Relaxed surfaces of MgCa5Li8Si4N12 (C2/m)

Miller indices refer to the conventional cell with roughly a = 5.7 Å, b = 9.7 Å, c = 11.8 Å, beta = 88.6°. A slab's termination, or an adsorbate's site, needn't be the most stable one. Unless it was free, the lattice is the bulk crystal's, which may come from another functional.

A (001) slab (5 Ca, 8 Li, 1 Mg, 12 N and 4 Si atoms), relaxed in r2SCAN with the first 12 atoms held:
30
Lattice="5.6265 0 0 -2.7311 4.9192 0 0 0 26.1184" pbc="T T F"
N 0.837 1.422 11.262
Si 1.741 2.959 11.515
N 3.253 2.754 12.27
N 0.829 4.181 12.27
Li 2.343 0.707 12.709
Li -0.519 2.392 12.709
Mg 2.765 4.698 13.436
Li 3.155 2.086 14.164
Li 0.292 3.77 14.164
N 1.807 0.297 14.603
N -0.618 1.724 14.603
Si 0.894 1.519 15.358
Ca 0.367 0.624 7.159
Li 3.265 2.171 8.259
Li 0.313 3.909 8.259
N 2.027 0.612 8.717
N -0.449 2.069 8.717
Si 1.068 1.815 9.512
N 1.961 3.331 9.722
Ca 4.072 0.778 10.505
Ca -1.296 3.938 10.505
N 1.802 3.062 15.591
Ca 3.937 0.493 16.447
Ca -1.48 3.682 16.447
N 0.662 1.125 17.095
Si 1.549 2.631 17.426
N 3.084 2.232 18.036
N 0.455 3.779 18.036
Li 2.327 0.468 18.69
Li -0.72 2.261 18.69

A (010) slab (15 Ca, 24 Li, 3 Mg, 36 N and 12 Si atoms), relaxed in r2SCAN:
90
Lattice="5.708 0 0 -0.2561 11.8529 0 0 0 28.2665" pbc="T T F"
Ca 5.569 2.93 7.608
Li 2.039 5.119 7.622
Li 3.412 6.734 7.622
Ca -0.117 8.923 7.608
Li 3.506 0.813 7.712
Li 1.946 11.04 7.712
N 1.411 1.031 7.932
N 4.025 4.793 7.886
N 1.427 7.06 7.886
N 4.041 10.822 7.932
Mg 0 0 9.166
N 3.833 2.185 9.202
N 1.583 3.714 9.17
N 3.869 8.138 9.17
N 1.619 9.668 9.202
Si 2.027 1.916 9.262
Si 3.396 3.971 9.253
Ca -0.128 5.926 9.29
Si 2.056 7.882 9.253
Si 3.425 9.937 9.262
N 1.506 1.248 10.743
N 3.946 10.605 10.743
N 3.89 4.624 10.763
N 1.562 7.229 10.763
Li 3.661 0.707 10.949
Li 1.791 11.146 10.949
Li 1.93 5.182 11.008
Li 3.522 6.671 11.008
Ca 5.552 2.917 11.089
Ca -0.1 8.936 11.089
Ca 2.702 2.922 12.372
Li 4.771 5.165 12.419
Li 0.681 6.688 12.419
Ca 2.75 8.931 12.372
Li 0.806 0.735 12.476
Li 4.646 11.118 12.476
N 4.3 1.162 12.724
N 1.076 4.685 12.683
N 4.375 7.167 12.683
N 1.152 10.691 12.724
Mg 2.854 0 14.133
Si 4.884 1.918 14.133
N 0.955 2.181 14.133
N 4.441 3.714 14.133
Si 0.519 3.965 14.133
Ca 2.726 5.926 14.133
Si 4.933 7.888 14.133
N 1.011 8.139 14.133
N 4.497 9.672 14.133
Si 0.568 9.935 14.133
N 4.3 1.162 15.543
N 1.152 10.691 15.543
N 1.076 4.685 15.583
N 4.375 7.167 15.583
Li 0.806 0.735 15.791
Li 4.771 5.165 15.847
Li 0.681 6.688 15.847
Li 4.646 11.118 15.791
Ca 2.702 2.922 15.895
Ca 2.75 8.931 15.895
Ca 5.552 2.917 17.177
Ca -0.1 8.936 17.177
Li 3.661 0.707 17.318
Li 1.93 5.182 17.258
Li 3.522 6.671 17.258
Li 1.791 11.146 17.318
N 1.506 1.248 17.524
N 3.89 4.624 17.503
N 1.562 7.229 17.503
N 3.946 10.605 17.524
Si 2.027 1.916 19.005
Si 3.396 3.971 19.013
Ca -0.128 5.926 18.977
Si 2.056 7.882 19.013
Si 3.425 9.937 19.005
Mg 0 0 19.1
N 3.833 2.185 19.065
N 1.583 3.714 19.097
N 3.869 8.138 19.097
N 1.619 9.668 19.065
N 1.411 1.031 20.334
N 4.041 10.822 20.334
N 4.025 4.793 20.38
N 1.427 7.06 20.38
Li 3.506 0.813 20.554
Li 2.039 5.119 20.645
Li 3.412 6.734 20.645
Li 1.946 11.04 20.554
Ca 5.569 2.93 20.658
Ca -0.117 8.923 20.658

A (113) slab (20 Ca, 32 Li, 4 Mg, 48 N and 16 Si atoms), relaxed in r2SCAN with the first 46 atoms held:
120
Lattice="5.6265 0 0 -2.6968 18.7566 0 0 0 28.2031" pbc="T T F"
Mg 2.895 3.812 11.769
Ca 1.616 8.674 11.957
N 2.408 6.056 12.094
Si 1.871 1.25 12.159
N -0.803 7.726 12.154
Li 0.474 14.877 12.171
N 0.959 2.674 12.346
Li -0.339 12.854 12.468
Li 0.554 6.06 12.662
N -0.551 16.414 12.788
Li -0.258 4.072 12.92
N 0.967 11.032 12.856
N 3.408 12.642 12.931
Si -1.513 17.813 13.001
Ca -1.443 10.069 13.095
Ca 2.995 15.097 13.323
Ca 4.502 1.368 13.552
Si 1.876 12.381 13.645
Li 3.317 7.366 13.727
N 2.581 17.551 13.716
N 2.093 0.405 13.79
N 0.914 13.78 13.859
Li 2.506 5.378 13.984
Li 0.701 17.34 14.179
N 2.101 8.763 14.301
N 3.862 3.711 14.493
Si 1.188 10.187 14.488
Li -0.111 15.317 14.476
N 0.652 5.381 14.553
Ca 1.444 2.763 14.689
Mg 0.164 7.625 14.878
Ca -1.116 12.487 15.066
N -0.324 9.869 15.202
Si 4.767 5.063 15.267
N 2.093 11.539 15.263
Li -2.257 18.69 15.279
N 3.854 6.487 15.455
Li 2.557 16.666 15.576
Li 3.449 9.872 15.771
N 5.041 1.47 15.897
Li 2.638 7.884 16.028
N -1.764 14.845 15.965
N 0.677 16.455 16.04
Si 4.079 2.869 16.11
Ca 1.453 13.882 16.203
Ca 2.96 0.153 16.432
Li 3.657 0.881 7.946
Li -0.132 16.794 7.878
Ca -1.437 14.21 8.33
N 1.838 1.208 8.411
N 0.891 15.081 8.382
N -2.008 16.472 8.428
Si 1.001 2.625 8.661
Mg -2.334 18.541 8.721
N 4.969 2.547 8.849
Ca 4.053 4.75 8.884
Si 2.009 16.272 9.02
N 1.281 17.841 9.138
Li 3.054 11.145 9.183
N 1.859 3.987 9.281
Li 2.455 8.721 9.342
Li 3.204 2.352 9.595
N 2.191 12.667 9.631
N 3.696 7.183 9.785
Si 1.197 14.06 9.795
Li 2.592 0.288 9.95
N 0.628 8.791 9.866
Ca 1.228 6.243 10.007
Ca 0.251 11.236 10.263
Si -0.954 8.532 10.443
N -0.334 13.711 10.522
Ca -0.971 16.226 10.493
N 3.709 9.975 10.593
Li 0.4 3.667 10.746
N 2.12 15.403 10.696
Li 5.199 1.579 10.779
Li 3.421 13.573 10.983
N 4.796 4.957 11.194
Si 3.907 6.392 11.381
Li 2.727 11.552 11.366
N -1.701 18.644 11.378
N 3.394 1.571 11.455
Ca 1.572 17.702 11.559
Ca 1.726 5.189 16.687
N 2.536 2.618 16.816
Li 0.523 11.136 16.772
Si -0.85 16.172 16.757
N 4.978 4.218 16.911
N -1.804 17.572 16.97
Li -0.111 9.145 17.136
Li 0.678 2.339 17.29
Li 5.495 0.275 17.471
N -0.715 12.585 17.518
N 1.271 7.455 17.598
Si -1.635 14.034 17.684
Ca 4.256 6.604 17.803
N 3.679 9.255 17.751
Mg 2.959 11.458 17.964
Ca 1.829 16.345 18.143
Li 3.302 3.703 18.325
N 2.423 13.712 18.278
Si 2.168 8.845 18.45
N -0.659 15.38 18.356
N 1.163 10.222 18.497
Li 2.421 1.753 18.838
Li 0.597 13.904 18.82
N 1.118 18.603 18.835
Li 0.137 11.617 18.906
N 0.654 1.279 19.107
N 2.271 5.149 19.187
Si 1.389 6.645 19.279
Ca -1.043 17.865 19.258
Si 4.658 1.194 19.468
Ca 0.086 4.036 19.499
N -0.217 6.448 19.849
Ca -0.723 8.785 19.82
N 3.88 2.583 19.925
N 2.459 7.9 19.904
Li 3.571 6.368 20.425
Li 2.807 3.86 20.584

A (112) slab (15 Ca, 24 Li, 3 Mg, 36 N and 12 Si atoms), relaxed in r2SCAN with the first 30 atoms held:
90
Lattice="5.6265 0 0 0.0343 15.264 0 0 0 25.3244" pbc="T T F"
Li 2.376 13.246 11.33
Ca 4.019 2.756 11.415
N 0.803 3.748 11.377
Li 5.124 5.61 11.368
Li 0.31 7.652 11.489
Ca 1.314 10.543 11.488
N 3.732 11.511 11.488
Li 3.187 15.244 11.483
N 3.244 5.309 11.778
N 0.522 13.133 11.887
N 1.937 1.232 12.329
Si 1.711 4.907 12.424
N 4.911 9.03 12.406
Si 4.637 12.676 12.522
Mg 0 0 12.662
Ca 2.83 7.632 12.662
Si 1.024 2.588 12.803
N 0.75 6.234 12.918
Si 3.95 10.357 12.9
N 3.724 14.032 12.995
N 5.139 2.131 13.437
N 2.417 9.955 13.546
Li 2.473 0.02 13.841
N 1.928 3.753 13.836
Ca 4.347 4.721 13.837
Li 5.351 7.612 13.835
N 4.858 11.516 13.947
Ca 1.641 12.508 13.91
Li 3.285 2.018 13.995
Li 0.537 9.654 13.957
Li 2.247 2.174 7.448
Ca 0.406 15.168 7.38
N 3.587 0.685 7.551
Ca 3.944 7.748 7.628
Li 5.245 10.362 7.689
Li 2.876 4.618 7.814
N 0.664 8.589 7.83
N 0.403 2.152 8.078
N 3.367 9.983 8.166
N 1.987 5.992 8.547
Li 0.721 12.787 8.525
Si 4.418 1.83 8.594
Si 1.777 9.615 8.722
N 4.594 13.399 8.651
Mg 3.042 11.981 8.844
Si 3.543 14.744 8.825
Ca 0.076 4.457 8.922
N 3.49 3.225 8.972
Si 0.983 7.305 9
N 0.987 11.06 9.203
N 1.949 14.288 9.257
N 5.087 6.821 9.651
N 4.382 0.682 10.043
Ca 1.558 1.542 9.975
Li 2.524 4.554 10.048
Li 3.22 6.595 10.081
Ca 4.449 9.306 10.112
N 1.926 8.422 10.158
Li 5.224 12.166 10.189
Li 0.162 14.309 10.151
Li 0.436 3.098 15.135
Li 5.499 0.955 15.173
Ca 1.212 5.958 15.212
N 3.735 6.842 15.166
Li 2.441 8.669 15.244
Li 3.137 10.71 15.277
Ca 4.103 13.722 15.349
N 1.279 14.582 15.282
N 0.574 8.443 15.673
N 3.712 0.976 16.067
N 4.673 4.204 16.121
Si 4.678 7.959 16.324
Ca 5.585 10.807 16.402
N 2.171 12.039 16.352
Si 2.118 0.52 16.5
Mg 2.619 3.283 16.481
Si 3.884 5.649 16.603
N 1.067 1.865 16.674
Si 1.243 13.434 16.731
Li 4.94 2.477 16.799
N 3.674 9.272 16.777
N 2.294 5.281 17.158
N 5.258 13.112 17.247
N 4.997 6.675 17.494
Li 2.784 10.646 17.511
Li 0.416 4.902 17.635
Ca 1.717 7.516 17.696
N 2.074 14.579 17.773
Ca 5.255 0.096 17.945
Li 3.413 13.09 17.877
